Relaxed structures: F-43m ScNiBi(110) on Pnnm RuSb2(110)

2 cells of ScNiBi(110) on 2 of RuSb2(110), with [001] along [001]; the film is strained by +3.3% and +2.3% in the plane and −1.8% along its normal. The learned potential PET-MAD placed the film on the substrate, for up to three pairs of terminations. DFT then relaxed up to 6 Å on each side of the interface, with the rest of the substrate held and the rest of the film rigid, and the same atoms of each slab alone.

The interface (22 Bi, 22 Ni, 20 Ru, 40 Sb and 22 Sc atoms), relaxed in r2SCAN+rVV10:
126
Lattice="6.4025 0 0 0 8.9645 0 0 0 57.6" pbc="T T F"
Sb 0.001 3.891 6.519
Sb 3.202 3.891 6.519
Sb 1.603 8.887 7.462
Sb 4.805 8.887 7.462
Ru 1.6 2.451 8.148
Ru 4.802 2.451 8.148
Ru 0 6.933 8.235
Ru 3.202 6.933 8.235
Sb 1.604 4.994 9.044
Sb 4.805 4.994 9.044
Sb 0.002 1.89 10.209
Sb 3.203 1.89 10.209
Sb 0 8.002 10.607
Sb 3.202 8.002 10.607
Sb 1.601 4.89 11.875
Sb 4.802 4.89 11.875
Ru 0 2.922 12.66
Ru 3.201 2.922 12.66
Ru 1.601 7.405 12.66
Ru 4.802 7.405 12.66
Sb 1.601 0.955 13.445
Sb 4.802 0.955 13.445
Sb 0 6.853 14.706
Sb 3.201 6.853 14.706
Sb 0 3.994 15.066
Sb 3.201 3.994 15.066
Sb 1.601 0.928 16.327
Sb 4.802 0.928 16.327
Ru 1.601 3.442 17.112
Ru 4.802 3.442 17.112
Ru 0 7.925 17.112
Ru 3.201 7.925 17.112
Sb 1.601 5.957 17.898
Sb 4.802 5.957 17.898
Sb 0 2.891 19.158
Sb 3.201 2.891 19.158
Sb 0 0.032 19.518
Sb 3.201 0.032 19.518
Sb 1.601 5.93 20.779
Sb 4.802 5.93 20.779
Ru 0 3.962 21.564
Ru 3.201 3.962 21.564
Ru 1.601 8.445 21.564
Ru 4.802 8.445 21.564
Sb 1.601 1.994 22.349
Sb 4.802 1.994 22.349
Sb 3.201 7.904 23.646
Sb 0.001 7.852 23.658
Sb 3.197 5.041 23.972
Sb 6.395 4.994 24.035
Sb 1.54 1.895 25.136
Sb 4.874 1.894 25.148
Ru 3.202 0.137 26.022
Ru 1.69 4.394 26.04
Ru 4.722 4.401 26.019
Ru 0.021 8.878 26.067
Sb 1.658 6.991 26.993
Sb 4.713 6.987 26.99
Sb 3.225 2.711 27.575
Sb 0.011 3.509 27.777
Sc 2.986 0.039 28.915
Sc 2.982 5.305 29.124
Bi 6.261 0.53 29.292
Ni 4.69 7.29 29.502
Ni 4.837 2.865 29.564
Bi 6.18 5.277 29.932
Ni 1.554 0.619 31.531
Sc 0.029 2.794 31.643
Bi 3.164 2.846 31.562
Bi 3.138 7.352 31.609
Ni 1.66 5.084 31.681
Sc 0.002 7.481 31.726
Sc 3.176 0.637 33.724
Bi 6.364 0.659 33.8
Ni 4.785 2.864 33.764
Sc 3.216 5.101 33.762
Bi 6.384 5.11 33.786
Ni 4.793 7.379 33.783
Ni 1.597 0.635 35.918
Bi 3.172 2.876 35.92
Sc 6.393 2.877 35.919
Ni 1.597 5.117 35.918
Bi 3.172 7.359 35.92
Sc 6.393 7.359 35.919
Sc 3.192 0.636 38.071
Bi 6.373 0.635 38.071
Ni 4.798 2.876 38.069
Sc 3.192 5.118 38.071
Bi 6.373 5.117 38.071
Ni 4.798 7.359 38.069
Ni 1.597 0.635 40.221
Bi 3.172 2.876 40.222
Sc 6.393 2.877 40.222
Ni 1.597 5.117 40.221
Bi 3.172 7.359 40.222
Sc 6.393 7.359 40.222
Sc 3.192 0.636 42.374
Bi 6.373 0.635 42.374
Ni 4.798 2.876 42.372
Sc 3.192 5.118 42.374
Bi 6.373 5.117 42.374
Ni 4.798 7.359 42.372
Ni 1.597 0.635 44.523
Bi 3.172 2.876 44.525
Sc 6.393 2.877 44.525
Ni 1.597 5.117 44.523
Bi 3.172 7.359 44.525
Sc 6.393 7.359 44.525
Ni 4.803 2.875 46.646
Ni 4.803 7.357 46.646
Sc 3.193 0.635 46.655
Bi 6.37 0.636 46.671
Sc 3.193 5.118 46.655
Bi 6.37 5.119 46.671
Ni 1.587 0.635 48.829
Bi 3.15 2.877 48.789
Ni 1.587 5.117 48.829
Bi 3.15 7.359 48.789
Sc 6.389 2.876 48.861
Sc 6.389 7.358 48.861
Sc 3.326 0.636 50.821
Ni 4.888 2.879 50.761
Sc 3.326 5.119 50.821
Ni 4.888 7.361 50.761
Bi 0.003 0.638 51.135
Bi 0.003 5.12 51.135

The strained slab of F-43m ScNiBi(110) alone (22 Bi, 22 Ni and 22 Sc atoms), relaxed in r2SCAN+rVV10:
66
Lattice="6.4025 0 0 0 8.9645 0 0 0 35.84" pbc="T T F"
Bi 0.062 0.595 7.003
Bi 0.062 5.077 7.002
Sc 3.348 0.595 7.341
Sc 3.348 5.076 7.341
Ni 4.865 2.836 7.401
Ni 4.866 7.318 7.401
Ni 1.649 0.594 9.32
Sc 6.399 2.836 9.283
Ni 1.649 5.077 9.319
Sc 6.398 7.318 9.282
Bi 3.143 2.836 9.361
Bi 3.143 7.318 9.36
Sc 3.214 0.594 11.482
Bi 6.381 0.594 11.457
Ni 4.796 2.836 11.489
Sc 3.215 5.077 11.483
Bi 6.381 5.077 11.457
Ni 4.796 7.318 11.489
Ni 1.596 0.594 13.616
Bi 3.171 2.835 13.618
Sc 6.392 2.836 13.617
Ni 1.596 5.076 13.616
Bi 3.171 7.317 13.618
Sc 6.392 7.318 13.617
Sc 3.19 0.595 15.769
Bi 6.372 0.594 15.769
Ni 4.797 2.835 15.767
Sc 3.19 5.077 15.769
Bi 6.372 5.076 15.769
Ni 4.797 7.317 15.767
Ni 1.596 0.594 17.918
Bi 3.171 2.835 17.92
Sc 6.392 2.836 17.92
Ni 1.596 5.076 17.918
Bi 3.171 7.317 17.92
Sc 6.392 7.318 17.92
Sc 3.19 0.595 20.072
Bi 6.372 0.594 20.072
Ni 4.797 2.835 20.07
Sc 3.19 5.077 20.072
Bi 6.372 5.076 20.072
Ni 4.797 7.317 20.07
Ni 1.596 0.594 22.221
Bi 3.171 2.835 22.223
Sc 6.392 2.836 22.223
Ni 1.596 5.076 22.221
Bi 3.171 7.317 22.223
Sc 6.392 7.318 22.223
Ni 4.802 2.834 24.344
Ni 4.802 7.316 24.344
Sc 3.192 0.594 24.353
Bi 6.369 0.595 24.369
Sc 3.192 5.076 24.353
Bi 6.369 5.077 24.369
Ni 1.586 0.594 26.527
Bi 3.149 2.836 26.487
Ni 1.586 5.076 26.527
Bi 3.149 7.318 26.487
Sc 6.388 2.835 26.559
Sc 6.388 7.317 26.559
Sc 3.325 0.595 28.519
Ni 4.887 2.838 28.458
Sc 3.325 5.077 28.519
Ni 4.887 7.32 28.458
Bi 0.002 0.597 28.832
Bi 0.002 5.079 28.832
